Relaxed structures: β-Al0.25In0.25Ga1.5O3/β-Al1.25In0.5Ga0.25O3 on β-Ga2O3(001)

Each layer is strained to the substrate's lattice, and an alloy is one ordered cell. In a superlattice, the layers' middles were held while the interfaces relaxed.

A superlattice of the two layers (Al15Ga17In8O60), relaxed in r2SCAN:
100
Lattice="12.254 0 0 0 3.039 0 5.7482 0 28.5666" pbc="T T T"
O 1.745 0 0.609
O 8.205 1.52 0.569
Ga 10.937 0 1.197
Ga 4.596 1.52 1.152
O 5.605 0 1.375
O 11.909 1.52 1.517
Al 1.469 1.52 1.753
In 7.667 0 1.878
O 3.281 1.52 2.438
O 9.707 0 2.625
O 1.317 0 3.156
O 7.543 1.52 3.381
Ga 3.162 0 3.843
Ga 9.515 1.52 4.033
O 5.096 0 4.161
O 11.397 1.52 4.359
Ga 6.091 1.52 4.508
Ga 12.375 0 4.62
O 2.814 1.52 5.013
O 9.162 0 5.18
O 6.716 1.52 6.198
O 12.773 0 6.427
Ga 3.219 1.52 6.801
Ga 9.621 0 6.965
O 4.206 0 7.088
O 10.614 1.52 7.231
In 6.289 0 7.543
Al 12.42 1.52 7.551
O 1.969 1.52 8.18
O 8.34 0 8.326
O 12.24 0 8.9
O 6.189 1.52 9.077
Ga 14.105 0 9.576
Ga 8.143 1.52 9.751
O 3.761 0 9.903
O 10.046 1.52 10.058
Ga 4.752 1.52 10.237
Ga 11.022 0 10.337
O 13.743 1.52 10.739
O 7.791 0 10.896
O 5.363 1.52 11.94
O 11.389 0 12.141
Ga 14.186 1.52 12.504
Ga 8.257 0 12.678
O 2.902 0 12.86
O 9.243 1.52 12.904
Al 11.028 1.52 13.243
In 5.005 0 13.302
O 12.86 1.52 13.798
O 7.047 0 14.095
O 10.778 0 14.627
O 5.027 1.52 14.85
In 12.837 0 15.334
Al 6.865 1.52 15.491
O 14.929 0 15.692
O 8.696 1.52 15.729
Al 9.571 0 15.981
Ga 3.632 1.52 16.042
O 6.584 0 16.616
O 12.437 1.52 16.674
O 9.939 0 17.725
O 4.164 1.52 17.753
Al 12.943 1.52 18.318
Al 6.959 0 18.369
O 13.827 0 18.598
O 7.842 1.52 18.595
Al 9.671 1.52 18.841
In 15.962 0 19.08
O 11.557 1.52 19.416
O 5.8 0 19.761
O 9.474 0 20.273
O 15.999 1.52 20.597
In 11.516 0 20.976
Al 5.615 1.52 21.175
O 13.624 0 21.381
O 7.437 1.52 21.433
Al 8.304 0 21.669
Ga 14.573 1.52 21.759
O 5.335 0 22.307
O 11.18 1.52 22.346
O 8.684 0 23.417
O 15.145 1.52 23.453
Al 11.68 1.52 23.999
Al 5.704 0 24.061
O 12.568 0 24.298
O 6.579 1.52 24.295
Al 8.407 1.52 24.55
In 14.7 0 24.778
O 10.304 1.52 25.114
O 16.807 0 25.459
O 8.214 0 25.962
O 14.745 1.52 26.28
In 10.266 0 26.665
Al 16.648 1.52 26.843
O 12.367 0 27.095
O 6.214 1.52 27.178
Al 7.1 0 27.416
Ga 13.333 1.52 27.46
O 16.337 0 27.949
O 9.786 1.52 27.997
